Relaxed crystal structures

Sr(HF2)2 (P4/mmm), relaxed in r2SCAN:
{"group": "P4/mmm", "cell": {"a": 4.205, "c": 5.024}, "sites": [["Sr", "1a", 0, 0, 0], ["F", "4i", 0, 0.5, 0.274], ["H", "2e", 0, 0.5, 0.5]]}

SrSiHF7 (P1), relaxed in r2SCAN:
{"group": "P1", "cell": {"a": 5.448, "b": 5.411, "c": 5.258, "alpha": 70.45, "beta": 70.15, "gamma": 70.87}, "sites": [["Sr", "1a", 0, 0, 0], ["Si", "1a", 0.4865, 0.4997, 0.4995], ["F", "1a", 0.3598, 0.7291, 0.6907], ["F", "1a", 0.6047, 0.2597, 0.303], ["F", "1a", 0.7001, 0.3083, 0.6978], ["F", "1a", 0.2726, 0.6717, 0.2964], ["F", "1a", 0.7164, 0.6701, 0.2748], ["F", "1a", 0.2551, 0.3254, 0.7117], ["F", "1a", 0.1694, 0.1953, 0.2737], ["H", "1a", 0.3336, 0.2206, 0.2751]]}

SrAl(HF2)F4 (C2), relaxed in r2SCAN:
{"group": "C2", "cell": {"a": 6.086, "b": 7.727, "c": 4.44, "beta": 101.59}, "sites": [["Sr", "2a", 0, 0, 0], ["Al", "2b", 0, 0.5724, 0.5], ["H", "2a", 0, 0.3958, 0], ["F", "4c", 0.0873, 0.3915, 0.7966], ["F", "4c", 0.1152, 0.7202, 0.7864], ["F", "4c", 0.2286, 0.0457, 0.5852]]}

Sr(HF)2(HF2)F (P1), relaxed in r2SCAN:
{"group": "P1", "cell": {"a": 3.906, "b": 4.98, "c": 5.933, "alpha": 111.1, "beta": 76.45, "gamma": 89.59}, "sites": [["Sr", "1a", 0, 0, 0], ["F", "1a", 0.3925, 0.1193, 0.3261], ["F", "1a", 0.5471, 0.2135, 0.8656], ["F", "1a", 0.5563, 0.6642, 0.8583], ["F", "1a", 0.9311, 0.5755, 0.2048], ["F", "1a", 0.1689, 0.8262, 0.5366], ["H", "1a", 0.5508, 0.4411, 0.8619], ["H", "1a", 0.308, 0.9928, 0.4321], ["H", "1a", 0.025, 0.6696, 0.3588]]}

Sr(BF4)(HF2) (P2), relaxed in r2SCAN:
{"group": "P2", "cell": {"a": 4.893, "b": 4.121, "c": 5.819, "beta": 107.71}, "sites": [["Sr", "1a", 0, 0, 0], ["B", "1d", 0.5, 0.8568, 0.5], ["H", "1c", 0.5, 0.5001, 0], ["F", "2e", 0.2502, 0.6755, 0.4159], ["F", "2e", 0.2568, 0.5037, 0.9465], ["F", "2e", 0.4839, 0.0532, 0.6952]]}

Sr(HF)2(HF2)F (Cmce), relaxed in r2SCAN:
{"group": "Cmce", "cell": {"a": 21.006, "b": 6.081, "c": 6.13}, "sites": [["Sr", "8d", 0.1162, 0, 0], ["F", "8d", 0.2488, 0, 0], ["F", "16g", 0.1713, 0.3202, 0.1817], ["F", "16g", 0.0541, 0.2001, 0.2995], ["H", "16g", 0.2108, 0.3944, 0.1055], ["H", "8f", 0, 0.1966, 0.3029]]}

Sr(HF)2(HF2)F (Pcca), relaxed in r2SCAN:
{"group": "Pcca", "cell": {"a": 6.147, "b": 10.435, "c": 6.109}, "sites": [["Sr", "4c", 0, 0.2312, 0.25], ["F", "4c", 0, 0.4967, 0.25], ["F", "8f", 0.1807, 0.3423, 0.5709], ["F", "8f", 0.2916, 0.1059, 0.4592], ["H", "8f", 0.1051, 0.4216, 0.6446], ["H", "4d", 0.25, 0, 0.4628]]}
